Relaxed surfaces of LaSBr (P21/c)

Miller indices refer to the conventional cell with roughly a = 7.2 Å, b = 7.2 Å, c = 7.1 Å, beta = 99.7°. A slab's termination, or an adsorbate's site, needn't be the most stable one. Unless it was free, the lattice is the bulk crystal's, which may come from another functional.

A (100) slab (8 Br, 8 La and 8 S atoms), relaxed in r2SCAN:
24
Lattice="7.0588 0 0 0 7.2093 0 0 0 28.6467" pbc="T T F"
Br 1.697 1.124 7.742
Br 5.226 2.481 7.742
La 4.008 0.369 9.534
La 0.478 3.236 9.534
S 2.293 5.349 10.356
S 5.822 5.465 10.356
S 5.834 1.751 11.244
S 2.305 1.854 11.244
La 4.117 3.908 12.067
La 0.588 6.906 12.067
Br 6.81 4.45 13.722
Br 3.28 6.364 13.722
Br 0.124 0.845 14.925
Br 3.653 2.76 14.925
La 2.816 0.303 16.58
La 6.346 3.302 16.58
S 1.099 5.356 17.403
S 4.628 5.458 17.403
S 4.641 1.744 18.291
S 1.111 1.86 18.291
La 2.925 3.973 19.112
La 6.455 6.84 19.112
Br 5.236 4.729 20.905
Br 1.707 6.085 20.905

A (100) slab with CO added as an adsorbate (8 Br, 1 C, 8 La, 1 O and 8 S atoms), relaxed in r2SCAN with the first 16 atoms held:
26
Lattice="7.0588 0 0 0 7.2093 0 0 0 28.6467" pbc="T T F"
Br 1.697 1.124 6.492
Br 5.226 2.481 6.492
La 4.008 0.369 8.284
La 0.478 3.236 8.284
S 2.293 5.349 9.106
S 5.822 5.465 9.106
S 5.834 1.751 9.994
S 2.305 1.854 9.994
La 4.117 3.908 10.817
La 0.588 6.906 10.817
Br 6.81 4.45 12.472
Br 3.28 6.364 12.472
Br 0.124 0.845 13.675
Br 3.653 2.76 13.675
La 2.816 0.303 15.33
La 6.346 3.302 15.33
S 1.107 5.351 16.144
S 4.629 5.459 16.153
S 4.635 1.747 17.044
S 1.108 1.861 17.047
La 2.922 3.974 17.847
La 6.451 6.853 17.871
Br 5.253 4.681 19.658
Br 1.728 6.073 19.675
C 5.857 0.899 20.44
O 5.611 1.291 21.462
